Relaxed structures from a DFT study of F on O's site next to a vacancy of Ge in GeO2 (P42/mnm)

They can include metastable forms and reference structures, such as a clean host or a free molecule. Learned potentials proposed many of the starting structures, and made any amorphous part.

A periodic cell (FGe47O95, charge -2, net moment 1 μB), relaxed in HSEsol:
143
Lattice="0 8.7437 8.5478 8.7437 0 -8.5478 0 8.7437 -8.5478" pbc="T T T"
O 7.417 7.397 -14.253
O 7.893 5.223 -12.815
Ge 6.561 6.57 -12.82
O 5.271 7.932 -12.847
O 7.895 9.589 -12.831
Ge 8.74 4.366 -11.394
O 7.418 7.412 -11.39
Ge 4.311 8.693 -11.41
Ge 8.743 8.74 -11.401
O 5.707 10.069 -11.393
O 7.389 11.761 -11.405
Ge 8.695 13.066 -11.39
O 7.904 5.227 -9.968
Ge 6.552 6.557 -9.967
O 5.229 7.897 -9.961
O 3.561 9.628 -9.967
O 7.896 9.593 -9.971
Ge 6.556 10.928 -9.971
O 5.219 12.264 -9.97
O 7.888 13.952 -9.991
Ge 4.431 8.775 -8.562
O 7.413 11.785 -8.552
O 7.418 3.053 -8.532
O 5.746 5.709 -8.533
O 7.42 7.415 -8.545
O 5.726 10.094 -8.535
O 3.043 11.786 -8.54
Ge 4.374 13.117 -8.539
O 2.998 7.567 -8.432
Ge 2.11 6.473 -7.182
O 7.902 0.846 -7.141
Ge 6.572 2.197 -7.129
O 5.217 3.528 -7.136
O 3.541 5.237 -7.131
O 7.917 5.236 -7.109
Ge 6.571 6.56 -7.12
O 0.854 7.903 -7.127
O 5.255 7.911 -7.119
O 3.515 9.578 -7.134
O 7.898 9.593 -7.108
Ge 2.178 10.936 -7.125
Ge 6.578 10.949 -7.113
O 5.222 12.27 -7.109
O 7.839 13.926 -7.095
Ge 6.552 15.288 -7.12
O 5.718 1.343 -5.718
O 7.413 3.04 -5.693
O 3.023 3.051 -5.707
Ge 4.372 4.376 -5.718
O 1.322 5.689 -5.677
O 5.716 5.709 -5.697
O 3.018 7.383 -5.717
O 7.41 7.401 -5.688
Ge 0.001 8.743 -5.72
Ge 4.352 8.71 -5.706
O 1.337 10.085 -5.699
O 5.695 10.08 -5.701
O 3.037 11.768 -5.696
O 7.396 11.772 -5.675
Ge 4.366 13.117 -5.67
Ge 8.734 13.108 -5.691
O 5.692 14.463 -5.686
O 3.561 0.905 -4.302
Ge 2.196 2.192 -4.274
Ge 6.539 2.165 -4.28
O 0.848 3.521 -4.268
O 5.217 3.52 -4.283
O 3.527 5.221 -4.279
O 7.884 5.209 -4.262
Ge 2.187 6.558 -4.288
Ge 6.551 6.556 -4.267
O 0.848 7.897 -4.28
O 5.205 7.881 -4.279
O 3.509 9.574 -4.282
O 7.897 9.587 -4.255
Ge 2.188 10.922 -4.269
Ge 6.54 10.921 -4.264
O 0.841 12.254 -4.264
O 5.208 12.276 -4.251
O 3.501 13.957 -4.257
Ge 2.266 15.39 -4.215
Ge 4.369 4.369 -2.852
O 3.033 7.404 -2.85
O 7.369 7.408 -2.857
O 5.692 10.07 -2.861
O 3.035 11.754 -2.853
O 7.405 11.784 -2.86
F 1.284 14.398 -2.95
O 5.733 14.466 -2.854
O 3.073 16.195 -2.914
O 3.037 3.052 -2.846
O 1.34 5.71 -2.849
O 5.698 5.698 -2.847
Ge 4.37 8.742 -2.85
O 1.331 10.071 -2.849
Ge 4.35 13.155 -2.796
Ge 2.196 2.171 -1.423
O 0.857 3.529 -1.42
O 3.521 5.221 -1.42
Ge 2.187 6.557 -1.421
Ge 6.57 6.554 -1.425
O 0.852 7.894 -1.422
O 5.212 7.889 -1.424
O 3.515 9.586 -1.425
O 7.843 9.645 -1.422
Ge 2.182 10.942 -1.425
Ge 6.555 10.932 -1.423
O 5.263 12.223 -1.422
O 0.836 12.258 -1.444
O 3.58 13.934 -1.405
O 0.78 16.686 -1.43
O 1.336 1.368 0.007
Ge 0.003 4.372 0.005
O 1.34 5.711 0.009
O 5.697 5.701 -0.003
O 3.033 7.404 0.006
O 7.38 7.392 0.011
Ge 0.003 8.746 0.008
Ge 4.376 8.749 0.001
O 1.331 10.071 -0.003
O 5.703 10.081 0.015
O 3.019 11.758 0.01
Ge 4.35 13.128 -0.037
Ge 0.054 13.169 0.012
O 1.294 14.401 0.075
O 0.863 3.542 1.439
O 3.521 5.217 1.438
Ge 2.185 6.557 1.446
O 0.847 7.895 1.436
O 5.221 7.893 1.421
O 3.521 9.596 1.421
Ge 2.173 10.926 1.428
O 0.807 12.209 1.454
O 3.052 7.427 2.831
Ge 4.382 8.754 2.843
Ge 0.023 4.395 2.865
O 1.358 5.732 2.888
Ge 0.002 8.739 2.877
O 1.347 10.065 2.861
O 0.837 7.878 4.289
Ge 0.021 8.731 5.745
O 1.352 10.104 5.692
Ge 0.016 8.713 8.502

A periodic cell (FGe47O95, charge -3), relaxed in HSEsol:
143
Lattice="0 8.7437 8.5478 8.7437 0 -8.5478 0 8.7437 -8.5478" pbc="T T T"
O 7.41 7.399 -14.252
O 7.898 5.227 -12.819
Ge 6.561 6.569 -12.82
O 5.271 7.93 -12.844
O 7.891 9.589 -12.83
O 7.424 7.408 -11.394
Ge 4.312 8.685 -11.393
Ge 8.741 8.738 -11.402
O 5.698 10.07 -11.396
O 7.379 11.752 -11.392
Ge 8.683 13.056 -11.385
O 7.903 5.23 -9.968
Ge 6.538 6.573 -9.967
O 5.257 7.923 -9.969
O 3.55 9.629 -9.969
O 7.893 9.585 -9.97
Ge 6.528 10.9 -9.952
O 5.212 12.266 -9.97
O 7.878 13.946 -9.99
O 7.405 11.777 -8.551
O 7.422 3.051 -8.531
O 5.743 5.714 -8.533
O 7.428 7.407 -8.542
O 3.089 7.461 -8.465
Ge 4.311 8.683 -8.536
Ge 8.742 8.743 -8.539
O 5.7 10.072 -8.528
Ge 4.37 13.114 -8.539
Ge 2.183 6.555 -7.289
O 7.893 0.854 -7.138
Ge 6.569 2.198 -7.127
O 5.225 3.522 -7.138
O 3.541 5.206 -7.124
O 7.913 5.236 -7.108
Ge 6.559 6.571 -7.116
O 0.833 7.913 -7.124
O 5.282 7.93 -7.09
O 7.9 9.586 -7.105
O 3.558 9.655 -7.09
Ge 2.198 10.932 -7.116
Ge 6.56 10.932 -7.118
O 5.214 12.273 -7.105
O 7.826 13.92 -7.094
Ge 6.554 15.287 -7.12
O 5.714 1.343 -5.712
O 3.026 3.039 -5.704
O 7.411 3.04 -5.688
Ge 4.371 4.372 -5.723
O 1.337 5.709 -5.713
O 5.719 5.706 -5.693
O 3.032 7.404 -5.71
O 7.422 7.393 -5.681
Ge 0 8.743 -5.723
Ge 4.353 8.726 -5.703
O 1.333 10.091 -5.693
O 5.711 10.083 -5.682
O 3.021 11.794 -5.681
O 7.403 11.776 -5.682
Ge 4.364 13.119 -5.669
O 5.688 14.464 -5.685
O 3.557 0.899 -4.296
Ge 2.197 2.189 -4.272
Ge 6.537 2.166 -4.273
O 0.855 3.527 -4.271
O 5.217 3.52 -4.282
O 3.528 5.218 -4.283
O 7.878 5.204 -4.258
Ge 2.185 6.558 -4.322
Ge 6.549 6.557 -4.266
O 0.845 7.901 -4.283
O 5.214 7.888 -4.271
O 3.516 9.586 -4.271
O 7.905 9.584 -4.25
Ge 2.185 10.921 -4.266
Ge 6.557 10.929 -4.268
O 0.831 12.251 -4.258
O 5.212 12.277 -4.25
O 3.504 13.956 -4.256
Ge 2.268 15.384 -4.212
F 1.276 14.392 -2.953
Ge 4.366 4.37 -2.854
O 1.341 5.714 -2.859
O 3.032 7.404 -2.86
O 7.373 7.405 -2.854
O 5.701 10.073 -2.86
O 3.033 11.745 -2.854
O 7.414 11.787 -2.861
O 5.736 14.463 -2.856
O 3.075 16.191 -2.92
O 3.035 3.053 -2.846
Ge 0.001 4.373 -2.847
O 5.695 5.699 -2.846
Ge 4.371 8.744 -2.85
O 1.327 10.068 -2.846
Ge 4.358 13.141 -2.799
Ge 2.2 2.166 -1.419
O 0.858 3.532 -1.421
O 3.52 5.225 -1.423
Ge 2.188 6.56 -1.433
Ge 6.57 6.553 -1.423
O 0.853 7.892 -1.423
O 5.212 7.888 -1.423
O 3.516 9.585 -1.423
O 7.848 9.646 -1.418
Ge 2.18 10.943 -1.423
Ge 6.559 10.931 -1.422
O 5.274 12.22 -1.418
O 0.83 12.251 -1.442
O 3.571 13.9 -1.428
O 0.784 16.687 -1.428
O 1.341 1.372 0.015
O 3.035 3.057 0.006
Ge 0.002 4.374 0.006
O 1.341 5.713 0.005
O 5.692 5.702 -0.002
O 3.033 7.405 0.002
O 7.377 7.394 0.01
Ge 4.376 8.749 0.003
O 1.33 10.065 -0.002
O 5.705 10.077 0.015
O 3.021 11.749 0.01
Ge 4.342 13.145 -0.038
Ge 0.052 13.168 0.017
Ge 0.029 17.458 -0.038
O 1.275 14.391 0.079
O 0.864 3.542 1.44
O 3.52 5.223 1.436
Ge 2.184 6.557 1.443
O 0.85 7.892 1.436
O 5.22 7.892 1.424
O 3.52 9.592 1.424
Ge 2.171 10.926 1.428
O 0.804 12.199 1.454
O 3.052 7.424 2.83
Ge 0.016 13.132 2.849
Ge 0.02 4.393 2.865
O 1.357 5.73 2.889
Ge 0.003 8.736 2.879
Ge 4.38 8.753 2.85
O 1.348 10.06 2.863
O 0.84 7.876 4.292
Ge 0.025 8.73 5.749
O 1.347 10.109 5.692
